Relaxed structures from a DFT study of interstitial H near the interface of amorphous Al2O3 on amorphous InGaZnO4

They can include metastable forms and reference structures, such as a clean host or a free molecule. Learned potentials proposed many of the starting structures, and made any amorphous part.

A periodic cell (Al52Ga20HIn20O158Zn20, charge -1), relaxed in r2SCAN:
271
Lattice="11 0 0 0 11 0 0 0 25.6374" pbc="T T T"
O 7.585 9.482 0.199
O 0.297 9.915 0.206
Ga 8.291 3.763 0.312
In 2.56 3.947 0.491
O 5.683 7.166 0.603
Zn 3.578 0.544 0.714
Zn 7.028 0.266 0.756
In 9.422 9.097 1.04
Ga 5.682 5.288 1.068
O 8.946 5.349 1.069
In 3.568 7.514 1.089
O 1.39 7.722 1.127
O 5.846 3.236 1.16
In 10.94 6.148 1.192
O 3.828 5.384 1.296
O 3.084 2.213 1.645
O 9.089 2.677 1.591
O 3.331 9.809 1.592
O 0.394 0.966 1.725
Zn 10.991 2.894 1.656
Zn 1.453 9.649 1.846
O 0.935 4.481 2.161
O 5.791 0.305 2.343
O 8.738 10.658 2.374
O 9.623 7.559 2.517
Ga 5.756 2.138 2.572
O 6.373 5.556 2.838
Zn 8.418 5.839 2.943
Ga 10.317 0.316 3.059
O 4.266 7.696 3.087
Ga 2.807 2.046 3.443
Zn 8.832 2.904 3.496
O 0.349 9.742 3.471
In 4.228 9.886 3.507
O 1.013 6.728 3.682
O 7.136 2.123 3.795
O 4.557 2.71 3.885
Zn 4.946 4.727 3.96
Ga 1.297 4.887 3.972
Ga 10.695 7.992 3.975
In 7.324 10.95 4.108
O 2.863 0.38 4.159
O 9.367 4.58 4.221
O 1.564 3.02 4.324
Zn 2.834 7.131 4.281
In 6.008 7.333 4.287
O 10.063 1.491 4.444
O 5.992 9.399 4.454
O 3.164 5.203 4.569
O 7.919 6.904 4.952
Zn 1.543 10.209 5.031
O 2.911 8.856 5.115
O 8.739 10.072 5.399
Ga 5.671 2.469 5.499
O 6.139 4.272 5.504
Zn 0.092 2.979 5.64
O 10.634 8.159 5.776
O 6.515 0.918 5.905
O 0.817 4.942 5.901
In 8.275 5 5.934
O 5.015 6.85 6.112
In 9.724 0.563 6.425
In 2.755 4.131 6.434
In 8.612 8.263 6.545
O 4.099 2.404 6.593
O 0.784 10.787 6.732
Zn 0.244 6.563 6.757
In 3.839 8.323 6.93
O 9.689 2.661 6.997
Zn 2.691 0.969 7.053
O 1.462 2.556 7.148
Zn 5.633 5.418 7.328
O 4.091 10.443 7.301
O 9.352 6.34 7.375
O 1.709 7.711 7.615
In 6.287 10.862 7.646
O 7.383 4.447 7.758
O 6.987 8.864 7.764
Ga 0.765 9.319 7.884
O 8.379 0.453 8.086
O 3.989 4.563 8.099
In 8.033 2.575 8.457
O 6.015 1.891 8.625
Ga 4.349 2.729 8.555
O 10.069 9.085 8.642
In 0.193 3.07 8.747
Zn 8.457 5.559 8.987
O 3.232 1.22 9.113
O 4.152 8.371 9.053
O 5.937 6.143 9.229
Ga 3.801 10.278 9.2
O 1.892 9.818 9.356
O 9.38 3.855 9.598
Zn 2.237 7.656 9.57
In 6.294 8.182 9.619
O 10.805 1.25 9.753
O 1.676 3.902 9.943
O 5.578 10.438 9.893
In 9.262 10.883 9.924
Zn 1.54 0.571 10.111
Ga 9.953 7.921 10.141
Ga 4.663 5.28 10.226
O 8.301 7.062 10.258
O 4.514 3.403 10.402
O 0.484 6.979 10.376
Zn 6.05 1.35 10.542
O 8.004 1.501 10.584
O 3.202 6.424 10.731
Ga 2.827 3.013 11.167
O 9.766 9.376 11.34
In 9.239 2.843 11.544
In 1.192 5.366 11.498
O 2.136 1.403 11.732
O 5.447 5.907 11.946
Zn 7.489 6.222 11.929
Ga 4.227 7.542 11.908
O 3.345 9.312 11.863
O 5.898 8.483 11.993
O 10.958 3.702 12.139
Zn 5.06 10.291 12.202
O 5.252 1.163 12.266
O 8.091 4.45 12.412
O 2.721 4.265 12.49
O 10.073 1.226 12.922
Ga 0.933 1.276 13.104
Ga 9.779 8.865 13.103
Zn 4.13 5.24 13.307
O 8.292 7.662 13.261
Ga 2.256 9.13 13.334
O 3.389 7.227 13.518
O 0.567 8.244 13.46
O 0.624 5.59 13.64
Ga 5.862 1.939 13.757
Ga 6.688 8.42 13.778
Al 0.13 3.958 13.866
O 5.024 3.574 13.996
O 1.497 10.752 13.964
O 7.625 2.33 14.082
Al 8.053 4.058 14.095
O 6.321 10.178 14.107
O 1.11 2.601 14.359
H 4.141 3.349 14.367
O 9.496 9.888 14.589
Al 0.659 6.934 14.673
In 9.267 1.02 14.854
O 9.637 3.878 14.853
O 7.417 5.435 15.036
O 3.077 9.172 15.089
O 5.761 7.562 15.256
O 4.132 5.67 15.438
Al 3.663 7.473 15.353
O 5.318 1.367 15.484
O 10.199 7.174 15.611
Al 1.942 10.397 15.697
Al 6.219 10.867 15.717
O 1.987 6.727 15.765
O 3.109 3.357 15.912
Al 5.818 5.657 15.892
Al 9.832 8.924 16.044
Al 1.419 2.487 16.14
Al 8.624 6.435 16.051
Al 2.507 5.026 16.178
O 7.864 0.217 16.288
O 2.257 0.96 16.351
O 10.565 1.854 16.426
O 0.755 4.231 16.434
O 8.197 8.193 16.367
O 0.456 9.62 16.414
Al 4.621 2.685 16.517
Al 9.916 3.557 16.703
O 5.78 4.033 16.788
O 5.535 9.702 16.825
Al 6.525 8.182 16.952
O 8.117 2.728 17.23
O 8.933 5.082 17.177
O 3.979 7.642 17.323
O 6.683 6.349 17.37
Al 7.326 4.227 17.63
O 2.728 10.108 17.712
Al 7.921 1.096 17.824
O 2.632 5.195 17.939
Al 4.205 9.281 17.892
O 4.284 1.882 18.02
O 1.549 2.502 18.147
Al 0.979 9.533 18.131
Al 2.626 0.989 18.213
Al 2.778 6.862 18.395
Al 1.157 4.288 18.538
O 10.296 3.447 18.55
O 1.388 7.895 18.585
O 10.203 9.046 18.626
O 6.493 0.485 18.675
O 6.776 8.457 18.728
O 9.351 0.771 18.797
Al 10.906 1.76 18.756
O 0.879 0.161 18.88
O 0.106 5.705 18.858
Al 7.222 6.741 19.155
O 7.489 4.669 19.334
Al 9.472 4.989 19.254
Al 10.702 7.381 19.293
O 8.95 6.773 19.354
Al 5.115 1.434 19.541
O 4.58 9.293 19.659
Al 9.499 10.261 19.706
Al 6.402 9.915 19.825
O 3.336 0.785 19.955
O 3.482 6.739 20.01
O 1.849 4.246 20.332
O 5.962 6.33 20.334
O 0.45 1.872 20.524
O 6.002 2.743 20.472
O 8.008 10.148 20.544
Al 0.999 0.156 20.772
Al 6.16 4.567 20.787
Al 4.887 7.71 20.793
O 2.039 9.684 20.845
O 5.593 0.287 20.919
O 9.793 4.662 20.976
O 0.117 7.409 21.017
Al 3.748 10.343 21.025
Al 2.954 5.434 21.062
O 10.453 10.353 21.134
Al 1.317 3.004 21.481
O 6.254 8.713 21.47
O 4.383 4.517 21.61
Al 6.616 1.61 21.846
Al 0.087 5.737 21.85
Al 1.657 8.133 21.79
O 3.657 8.332 22.01
O 1.873 6.275 22.181
Al 7.607 9.589 22.175
O 8.272 2.314 22.259
O 7.19 4.832 22.293
Al 8.864 4.17 22.408
O 2.703 2.433 22.49
O 1.044 0.401 22.577
O 0.497 3.991 22.661
O 3.886 10.921 22.801
Al 4.154 3.34 22.916
Al 10.623 10.216 22.917
O 7.004 0.078 23.035
O 9.077 9.056 23.02
O 5.618 2.368 23.133
O 9.796 5.916 23.106
Al 2.497 0.852 23.339
O 0.767 8.81 23.281
O 5.03 6.447 23.477
Al 4.16 7.918 23.639
Al 6.571 5.755 23.69
Al 9.288 7.436 23.783
Al 5.368 10.829 23.788
Al 8.719 1.717 23.887
O 10.013 0.531 24.192
O 9.324 3.534 24.19
O 7.578 7.153 24.182
Al 0.101 3.955 24.346
O 5.378 9.114 24.253
O 4.06 3.473 24.675
O 2.84 8.031 24.759
O 2.174 0.563 24.998
Al 5.719 2.637 25.027
Al 1.055 8.373 25.022
O 6.681 4.598 25.064
O 7.514 1.955 25.184
O 0.988 5.178 25.214
O 10.272 7.655 25.238
Al 6.576 8.219 25.206
O 5.213 0.816 25.255
O 0.593 2.591 25.342
Al 0.461 0.754 25.511

A periodic cell (Al52Ga20HIn20O158Zn20, charge -1), relaxed in HSE06:
271
Lattice="11 0 0 0 11 0 0 0 25.6374" pbc="T T T"
O 7.58 9.469 0.244
O 0.256 9.902 0.236
Ga 8.289 3.742 0.285
In 2.581 3.945 0.497
Zn 6.842 0.215 0.62
O 5.702 7.181 0.633
Zn 3.599 0.525 0.695
O 8.984 5.323 1.025
Ga 5.681 5.299 1.078
In 10.957 6.123 1.137
In 3.581 7.525 1.075
O 1.387 7.698 1.109
In 9.406 9.079 1.093
O 5.856 3.228 1.175
O 3.829 5.401 1.292
O 3.053 2.209 1.62
O 9.049 2.677 1.592
Zn 10.959 2.861 1.624
O 3.337 9.756 1.561
O 0.385 0.941 1.719
Zn 1.47 9.64 1.818
O 5.586 0.325 2.138
O 0.89 4.448 2.18
O 9.677 7.497 2.514
Ga 5.794 2.079 2.555
O 8.832 10.491 2.612
O 6.387 5.573 2.86
Zn 8.436 5.768 2.87
Ga 10.402 0.289 3.114
O 4.359 7.719 3.073
Ga 2.872 2.002 3.418
In 4.354 9.901 3.414
Zn 8.809 2.819 3.507
O 0.435 9.701 3.483
O 1.123 6.692 3.684
O 7.132 1.937 3.813
O 4.614 2.664 3.875
Ga 10.794 7.934 3.93
Zn 5.004 4.687 4.001
Ga 1.332 4.836 3.957
O 2.937 0.318 4.085
O 9.221 4.543 4.206
Zn 2.948 7.091 4.271
In 6.09 7.389 4.272
O 6.161 9.462 4.316
O 10.066 1.507 4.41
O 1.662 2.959 4.357
In 7.605 10.931 4.413
O 3.195 5.147 4.553
Zn 1.653 10.133 4.994
O 7.935 6.969 5.052
O 3.037 8.815 5.115
Ga 5.696 2.36 5.513
O 6.158 4.17 5.534
Zn 0.071 2.744 5.629
O 10.696 8.076 5.716
O 0.773 4.814 5.826
O 8.911 10.173 5.838
In 8.252 5.046 5.924
O 5.068 6.803 6.034
O 6.634 0.91 6.077
In 2.715 3.953 6.304
O 4.086 2.264 6.524
Zn 0.311 6.471 6.669
In 8.75 8.234 6.667
O 0.962 10.664 6.744
In 3.946 8.273 6.913
Zn 2.727 0.842 7.057
O 1.438 2.472 7.149
O 9.717 2.467 7.136
In 9.916 0.363 7.187
Zn 5.591 5.296 7.281
O 9.44 6.267 7.336
O 4.19 10.361 7.31
O 1.811 7.558 7.558
O 7.479 4.435 7.742
O 7.009 8.81 7.759
Ga 0.897 9.147 7.824
In 6.363 10.845 7.819
O 3.897 4.446 7.956
O 10.166 8.932 8.429
In 8.027 2.578 8.536
Ga 4.292 2.667 8.492
O 8.336 0.386 8.578
O 6.011 1.98 8.618
In 0.219 3.025 8.768
O 3.218 1.143 9.031
Zn 8.582 5.533 8.974
O 4.198 8.293 8.994
O 5.829 6.001 9.127
Ga 3.848 10.175 9.205
O 10.857 0.985 9.32
O 1.95 9.687 9.321
In 6.299 7.998 9.515
O 9.453 3.844 9.626
Zn 2.223 7.561 9.562
O 5.556 10.565 9.853
Zn 1.577 0.471 10.001
O 1.582 3.909 10.016
Ga 9.956 7.982 10.063
Ga 4.583 5.225 10.218
O 8.325 7.068 10.157
O 4.405 3.343 10.335
O 0.427 6.954 10.376
In 9.307 0.288 10.568
Zn 5.93 1.478 10.555
O 7.901 1.842 10.72
O 3.125 6.373 10.739
Ga 2.76 3.017 11.187
O 9.807 9.415 11.27
O 5.944 8.381 11.531
O 2.048 1.39 11.595
In 1.172 5.374 11.609
In 9.098 3.197 11.701
O 5.328 5.785 11.846
O 3.459 9.322 11.806
Ga 4.295 7.463 11.898
Zn 7.421 6.487 12.017
Zn 5.236 10.191 12.157
O 5.289 1.126 12.312
O 10.925 3.706 12.303
O 10.083 1.001 12.518
O 8.076 4.752 12.521
O 2.775 4.207 12.556
Ga 0.889 1.204 12.984
Ga 9.901 8.976 13.088
O 8.459 7.851 13.262
Ga 2.414 9.107 13.317
Zn 4.364 4.89 13.386
H 6.178 6.898 13.397
O 0.636 8.299 13.437
O 3.424 7.379 13.515
O 0.577 5.635 13.643
Ga 5.972 2.015 13.709
O 7.835 2.239 13.799
O 1.569 10.741 13.87
O 5.866 3.811 14.036
Ga 6.76 8.228 13.974
Al 0.056 4.016 14.1
Al 7.716 4.128 14.128
O 6.274 9.994 14.092
O 0.815 2.403 14.336
O 9.591 10.024 14.586
Al 0.669 7 14.654
In 9.306 1.108 14.79
O 9.422 3.884 14.89
O 3.112 9.223 15.144
O 7.436 5.578 15.193
O 5.353 1.408 15.384
O 4.131 5.663 15.36
Al 3.686 7.5 15.364
O 10.226 7.258 15.628
O 5.687 7.594 15.56
Al 1.921 10.426 15.62
Al 6.186 10.853 15.649
O 2.001 6.76 15.727
O 3.069 3.359 15.815
O 0.697 4.25 16.015
Al 5.79 5.738 15.966
Al 9.838 8.997 16.028
Al 1.389 2.502 16.066
Al 2.477 5.031 16.073
Al 8.683 6.49 16.102
O 7.818 0.319 16.212
O 2.205 0.974 16.311
Al 4.613 2.744 16.403
O 8.194 8.253 16.374
O 0.468 9.661 16.395
O 10.494 1.888 16.493
Al 9.793 3.583 16.693
O 5.721 4.106 16.847
O 5.556 9.775 16.892
Al 6.538 8.222 17.051
O 8.063 2.847 17.262
O 8.974 5.169 17.267
O 3.904 7.665 17.361
O 6.694 6.35 17.516
Al 7.278 4.378 17.668
O 2.719 10.176 17.747
Al 7.888 1.172 17.765
O 4.287 1.914 17.917
O 2.5 5.201 17.852
Al 4.168 9.309 17.866
Al 2.628 1.048 18.14
O 1.533 2.577 18.054
Al 0.978 9.587 18.106
Al 2.698 6.862 18.366
O 10.34 3.524 18.512
Al 10.882 1.793 18.644
O 1.356 7.95 18.595
O 10.189 9.102 18.609
O 6.501 0.563 18.678
Al 1.163 4.293 18.67
O 0.848 0.212 18.848
O 9.312 0.828 18.756
O 6.78 8.497 18.799
O 0.146 5.748 18.958
Al 9.477 5.049 19.247
Al 7.234 6.778 19.239
Al 10.701 7.449 19.321
O 7.496 4.73 19.399
O 8.967 6.832 19.4
Al 5.11 1.52 19.467
O 4.556 9.351 19.652
Al 9.477 10.326 19.67
Al 6.379 9.993 19.818
O 3.331 0.9 19.89
O 3.463 6.73 19.963
O 1.909 4.227 20.358
O 5.957 6.392 20.409
O 0.453 1.928 20.455
O 5.97 2.812 20.454
O 7.992 10.201 20.53
Al 0.966 0.21 20.73
Al 6.157 4.62 20.814
Al 4.846 7.773 20.757
O 5.558 0.368 20.891
O 2.056 9.764 20.858
Al 3.741 10.48 20.938
O 9.79 4.693 20.972
O 0.109 7.486 21.046
Al 2.957 5.474 21.078
O 10.433 10.396 21.105
Al 1.314 2.995 21.491
O 6.196 8.802 21.484
O 4.38 4.575 21.656
Al 6.593 1.674 21.807
Al 0.065 5.78 21.833
Al 1.666 8.178 21.791
O 3.608 8.245 22.015
Al 7.599 9.625 22.145
O 8.259 2.34 22.237
O 1.83 6.28 22.165
O 7.194 4.854 22.321
Al 8.869 4.187 22.4
O 1.001 0.479 22.545
O 2.7 2.446 22.517
O 0.469 3.982 22.648
O 3.853 10.922 22.743
Al 4.144 3.368 22.922
Al 10.607 10.246 22.884
O 6.998 0.114 23.006
O 9.06 9.074 22.995
O 5.618 2.42 23.113
O 9.793 5.938 23.105
Al 2.471 0.845 23.324
O 0.768 8.868 23.286
O 5.039 6.459 23.596
Al 4.15 7.918 23.64
Al 6.581 5.765 23.718
Al 5.346 10.829 23.693
Al 9.286 7.463 23.77
Al 8.687 1.706 23.855
O 9.985 0.523 24.175
O 9.314 3.527 24.183
O 7.586 7.169 24.192
O 5.37 9.136 24.25
Al 0.1 3.912 24.33
O 4.065 3.49 24.683
O 2.83 8.043 24.762
O 2.155 0.518 24.982
Al 5.715 2.655 25.009
Al 1.041 8.394 25.017
O 5.175 0.83 25.145
O 6.686 4.609 25.095
O 7.491 1.954 25.159
O 1.005 5.111 25.219
O 10.264 7.667 25.233
Al 6.563 8.221 25.195
O 0.563 2.55 25.332
Al 0.444 0.729 25.5

A periodic cell (Al52Ga20HIn20O158Zn20, charge -1), relaxed in HSE06:
271
Lattice="11 0 0 0 11 0 0 0 25.6374" pbc="T T T"
O 7.599 9.466 0.235
O 0.28 9.909 0.247
Ga 8.318 3.746 0.317
In 2.602 3.948 0.498
Zn 6.899 0.219 0.644
Zn 3.577 0.535 0.677
O 5.727 7.195 0.652
Ga 5.707 5.309 1.081
O 9.008 5.316 1.085
In 10.978 6.128 1.147
In 3.603 7.521 1.061
O 1.412 7.705 1.11
In 9.427 9.075 1.072
O 5.862 3.216 1.183
O 3.854 5.401 1.284
O 3.081 2.204 1.634
O 9.09 2.672 1.623
Zn 10.996 2.877 1.628
O 3.362 9.786 1.57
O 0.401 0.951 1.746
Zn 1.488 9.637 1.828
O 0.942 4.457 2.176
O 5.768 0.279 2.274
O 9.691 7.514 2.516
O 8.847 10.53 2.546
Ga 5.832 2.082 2.57
O 6.406 5.554 2.864
Zn 8.469 5.779 2.943
Ga 10.411 0.279 3.131
O 4.349 7.696 3.067
Ga 2.879 2.002 3.432
In 4.324 9.872 3.443
Zn 8.871 2.816 3.54
O 0.447 9.7 3.492
O 1.117 6.689 3.678
O 7.19 1.986 3.808
O 4.633 2.641 3.889
Ga 10.796 7.94 3.939
Zn 5.033 4.659 3.998
Ga 1.377 4.844 3.961
O 2.936 0.321 4.104
In 7.47 10.896 4.22
O 9.312 4.518 4.261
Zn 2.937 7.084 4.251
In 6.069 7.333 4.295
O 1.661 2.973 4.352
O 6.087 9.395 4.388
O 10.126 1.428 4.533
O 3.235 5.146 4.557
O 7.943 6.899 5.01
Zn 1.653 10.148 5.026
O 3.013 8.802 5.102
Ga 5.703 2.376 5.536
O 6.199 4.168 5.526
O 8.801 10.087 5.626
Zn 0.134 2.901 5.666
O 10.677 8.073 5.722
O 0.863 4.875 5.861
O 6.631 0.888 5.994
In 8.264 4.999 5.955
O 5.072 6.798 6.091
In 2.788 4.004 6.365
O 4.127 2.298 6.578
In 8.741 8.214 6.636
In 9.825 0.503 6.684
Zn 0.316 6.508 6.718
O 0.885 10.711 6.725
In 3.905 8.271 6.912
Zn 2.747 0.901 7.098
O 9.735 2.588 7.077
O 1.49 2.518 7.189
O 4.18 10.366 7.265
Zn 5.637 5.372 7.384
O 9.431 6.25 7.356
O 1.78 7.648 7.589
In 6.441 10.782 7.696
O 7.434 4.438 7.781
O 7.047 8.755 7.754
Ga 0.854 9.256 7.892
O 3.984 4.473 7.994
O 8.463 0.406 8.325
In 8.063 2.569 8.524
O 10.145 8.926 8.483
Ga 4.373 2.699 8.587
O 6.052 1.901 8.656
In 0.224 3.035 8.807
Zn 8.55 5.532 9.009
O 4.211 8.298 8.994
O 3.34 1.117 9.082
Ga 3.906 10.185 9.154
O 5.911 6.077 9.278
O 1.982 9.737 9.338
O 10.989 1.057 9.44
O 9.432 3.843 9.648
Zn 2.244 7.583 9.575
In 6.294 8.117 9.61
O 5.729 10.328 9.734
O 1.564 3.971 10.032
Zn 1.697 0.514 10.096
Ga 9.947 7.97 10.078
O 8.295 7.105 10.188
In 9.394 0.179 10.338
Ga 4.651 5.288 10.345
O 4.388 3.438 10.393
O 0.431 6.972 10.396
Zn 6.099 1.209 10.516
O 8.017 1.693 10.595
O 3.213 6.446 10.739
Ga 2.742 3.128 11.26
O 9.764 9.402 11.284
In 0.981 5.38 11.635
O 2.092 1.472 11.676
In 9.077 3.026 11.75
O 3.397 9.324 11.859
O 5.372 5.845 12.032
Zn 7.454 6.387 11.964
Ga 4.214 7.462 12.002
O 5.915 8.377 11.98
O 5.444 1.027 12.217
O 10.9 3.647 12.322
Zn 5.027 10.24 12.445
O 2.61 4.411 12.544
O 8.132 4.701 12.466
O 10.034 1.05 12.598
Ga 0.86 1.249 13.009
Ga 9.796 8.975 13.105
H 4.206 2.835 13.229
O 8.315 7.819 13.204
Ga 2.282 9.081 13.336
Zn 4.252 4.79 13.43
O 3.245 7.351 13.532
O 0.515 8.282 13.467
Ga 5.658 2.236 13.626
O 7.611 2.321 13.657
O 0.325 5.654 13.678
Ga 6.707 8.41 13.834
O 1.508 10.743 13.862
Al 0.044 3.978 14.124
Al 7.779 4.148 14.107
O 6.233 10.131 14.128
O 5.958 4.166 14.292
O 0.902 2.434 14.362
O 9.496 10.05 14.56
In 9.153 1.197 14.688
Al 0.557 6.988 14.714
O 9.409 3.619 14.878
O 7.643 5.652 15.121
O 3.059 9.22 15.133
O 5.744 7.53 15.227
Al 3.615 7.481 15.342
O 5.338 1.522 15.388
O 4.078 5.688 15.374
Al 5.854 5.511 15.596
Al 1.897 10.459 15.609
O 1.932 6.758 15.743
O 10.174 7.328 15.734
Al 6.165 10.979 15.663
O 3.058 3.389 15.868
O 0.66 4.26 16.025
Al 9.792 9.079 16.034
Al 1.392 2.504 16.104
Al 2.45 5.045 16.098
O 7.81 0.411 16.193
O 2.239 0.983 16.323
Al 8.612 6.588 16.257
O 8.147 8.385 16.372
O 0.438 9.725 16.39
Al 4.602 2.787 16.456
O 10.549 1.88 16.575
Al 9.812 3.557 16.725
O 5.522 9.768 16.79
O 5.723 4.146 16.874
Al 6.468 8.199 16.922
O 8.073 2.869 17.3
O 9.015 5.152 17.267
O 3.965 7.675 17.303
O 6.829 6.403 17.38
Al 7.287 4.416 17.643
Al 7.899 1.197 17.779
Al 4.189 9.327 17.849
O 2.73 10.177 17.757
O 2.491 5.221 17.869
O 4.297 1.929 17.951
O 1.566 2.592 18.078
Al 0.984 9.602 18.09
Al 2.639 1.054 18.158
Al 2.733 6.882 18.338
O 10.364 3.535 18.544
Al 10.893 1.793 18.603
O 1.38 7.961 18.567
O 10.214 9.12 18.616
O 6.494 0.551 18.654
Al 1.169 4.299 18.697
O 6.694 8.498 18.721
O 9.311 0.836 18.771
O 0.863 0.219 18.852
O 0.161 5.761 18.998
Al 9.482 5.066 19.227
Al 7.23 6.815 19.171
O 8.97 6.865 19.336
Al 10.717 7.466 19.305
O 7.487 4.773 19.372
Al 5.125 1.526 19.484
O 4.549 9.37 19.647
Al 9.492 10.335 19.671
Al 6.382 9.986 19.785
O 3.341 0.909 19.914
O 3.479 6.745 19.944
O 1.929 4.232 20.373
O 5.969 6.411 20.372
O 0.466 1.935 20.454
O 5.995 2.822 20.468
O 7.997 10.16 20.499
Al 0.972 0.225 20.73
Al 4.857 7.786 20.732
Al 6.182 4.645 20.796
O 5.585 0.373 20.889
O 2.061 9.777 20.875
Al 3.75 10.485 20.945
O 9.769 4.729 20.964
O 0.104 7.516 21.039
Al 2.972 5.489 21.067
O 10.432 10.42 21.115
Al 1.322 2.998 21.492
O 6.199 8.802 21.474
O 4.398 4.595 21.662
Al 6.612 1.681 21.816
Al 0.062 5.799 21.803
Al 1.668 8.189 21.785
O 3.621 8.242 22.007
O 1.83 6.293 22.145
Al 7.603 9.625 22.129
O 8.275 2.354 22.257
O 7.202 4.864 22.324
Al 8.886 4.205 22.406
O 2.71 2.463 22.529
O 1.008 0.492 22.551
O 0.45 3.979 22.64
O 3.873 10.934 22.757
Al 4.164 3.377 22.923
Al 10.616 10.258 22.886
O 7.013 0.116 23.004
O 9.065 9.084 22.995
O 5.627 2.404 23.132
O 9.81 5.947 23.104
Al 2.481 0.857 23.319
O 0.775 8.877 23.29
O 5.056 6.467 23.632
Al 4.168 7.929 23.63
Al 6.597 5.765 23.728
Al 5.367 10.843 23.71
Al 9.302 7.472 23.765
Al 8.708 1.724 23.87
O 9.999 0.532 24.195
O 9.326 3.543 24.21
O 7.606 7.167 24.199
O 5.386 9.143 24.248
Al 0.115 3.922 24.329
O 4.085 3.487 24.69
O 2.849 8.06 24.759
O 2.156 0.528 24.977
Al 5.731 2.65 25.026
Al 1.06 8.402 25.016
O 6.712 4.616 25.118
O 5.203 0.817 25.197
O 7.514 1.958 25.181
O 1.022 5.119 25.22
O 10.284 7.669 25.233
Al 6.577 8.222 25.191
O 0.58 2.56 25.341
Al 0.449 0.738 25.51
